Relaxed surfaces of InLaTe (P4/nmm)

Miller indices refer to the conventional cell with roughly a = 4.5 Å, c = 9.1 Å. A slab's termination, or an adsorbate's site, needn't be the most stable one. Unless it was free, the lattice is the bulk crystal's, which may come from another functional.

A (001) slab (4 In, 4 La and 4 Te atoms), relaxed in r2SCAN+rVV10:
12
Lattice="4.5068 0 0 0 4.5068 0 0 0 30.8284" pbc="T T F"
Te 3.38 3.38 7.641
La 1.127 1.127 8.217
In 3.38 1.127 10.864
In 1.127 3.38 10.864
La 3.38 3.38 13.622
Te 1.127 1.127 13.927
Te 3.38 3.38 16.901
La 1.127 1.127 17.207
In 3.38 1.127 19.965
In 1.127 3.38 19.965
La 3.38 3.38 22.611
Te 1.127 1.127 23.187

A (102) slab (10 In, 10 La and 10 Te atoms), relaxed in r2SCAN+rVV10:
30
Lattice="4.5068 0 0 0 12.7796 0 0 0 32.0839" pbc="T T F"
Te 3.38 12.567 7.69
La 1.127 11.026 9.202
In 1.127 4.324 9.362
La 3.38 1.954 9.994
In 3.38 5.505 10.571
Te 3.38 9.318 10.749
Te 1.127 0.304 11.559
La 1.127 7.33 12.137
In 1.127 3.615 12.254
La 3.38 11.551 13.309
In 3.38 2.35 13.926
Te 3.38 6.141 14.16
Te 1.127 9.591 14.424
In 1.127 0.761 15.294
La 1.127 4.333 15.601
La 3.38 8.576 16.483
In 3.38 12.148 16.79
Te 3.38 3.319 17.66
Te 1.127 6.768 17.924
In 1.127 10.56 18.158
La 1.127 1.358 18.775
In 3.38 9.295 19.83
La 3.38 5.58 19.946
Te 3.38 12.606 20.525
Te 1.127 3.592 21.335
In 1.127 7.404 21.513
La 1.127 10.956 22.09
In 3.38 8.586 22.722
La 3.38 1.883 22.882
Te 1.127 0.342 24.394

A (103) slab (10 In, 10 La and 10 Te atoms), relaxed in r2SCAN+rVV10:
30
Lattice="4.5068 0 0 0 16.275 0 0 0 26.9292" pbc="T T F"
Te 3.38 2.683 7.743
In 1.127 10.702 7.806
La 3.38 8.249 8.161
Te 1.127 6.194 8.876
La 1.127 0.947 8.965
In 3.38 11.579 9.302
Te 3.38 15.246 10.223
La 3.38 4.515 10.45
In 1.127 9.403 10.482
La 1.127 13.057 11.239
Te 1.127 2.541 11.625
In 3.38 7.78 11.691
In 1.127 5.908 12.773
Te 3.38 11.465 12.946
La 3.38 0.74 13.064
La 1.127 9.346 13.865
Te 1.127 14.896 13.983
In 3.38 4.178 14.156
In 1.127 2.306 15.239
Te 3.38 7.545 15.304
La 3.38 13.304 15.69
In 3.38 0.683 16.447
La 1.127 5.571 16.479
Te 1.127 11.115 16.706
In 1.127 14.782 17.628
La 3.38 9.139 17.964
Te 3.38 3.892 18.053
La 1.127 1.837 18.769
In 3.38 15.659 19.123
Te 1.127 7.403 19.186

A (110) slab (20 In, 20 La and 20 Te atoms), relaxed in r2SCAN+rVV10:
60
Lattice="9.0595 0 0 0 12.7471 0 0 0 31.5739" pbc="T T F"
In 8.614 3.169 8.676
In 0.446 6.397 8.674
Te 5.772 3.205 9.104
Te 3.287 6.361 9.104
Te 5.942 9.58 9.248
Te 3.117 12.733 9.251
La 6.316 0.002 9.569
La 2.633 3.176 9.586
La 6.428 6.39 9.588
La 2.743 9.565 9.571
In 9.044 1.482 11.17
In 0.01 8.078 11.169
In 0 11.154 11.214
In 0.003 4.781 11.259
La 2.691 0.005 12.549
La 6.389 3.19 12.473
La 2.672 6.375 12.473
La 6.37 9.56 12.548
Te 5.947 0.003 12.628
Te 3.14 3.192 12.637
Te 5.92 6.374 12.64
Te 3.116 9.563 12.629
In 0.024 1.65 14.235
In 0 4.781 14.214
In 9.032 7.912 14.235
In 0.001 11.154 14.272
La 6.33 -0.001 15.787
La 2.742 3.187 15.785
Te 6.055 3.18 15.787
Te 3.005 6.38 15.787
La 6.317 6.373 15.789
La 2.729 9.561 15.787
Te 5.995 9.565 15.787
Te 3.065 12.743 15.787
In 0.027 1.648 17.339
In 9.036 7.911 17.339
In 9.058 11.154 17.302
In 0 4.78 17.36
Te 3.139 3.186 18.934
Te 5.919 6.368 18.937
Te 3.112 9.557 18.946
Te 5.944 12.745 18.945
La 2.69 0.001 19.026
La 6.369 9.556 19.025
La 6.388 3.185 19.101
La 2.671 6.37 19.101
In 9.056 4.779 20.315
In 9.05 1.482 20.405
In 0.016 8.079 20.404
In 0 11.154 20.36
La 2.632 3.17 21.986
La 6.427 6.385 21.988
La 2.744 9.558 22.005
La 6.316 12.743 22.003
Te 5.942 9.574 22.323
Te 3.118 12.727 22.326
Te 5.773 3.199 22.47
Te 3.287 6.356 22.47
In 8.613 3.163 22.9
In 0.446 6.392 22.898
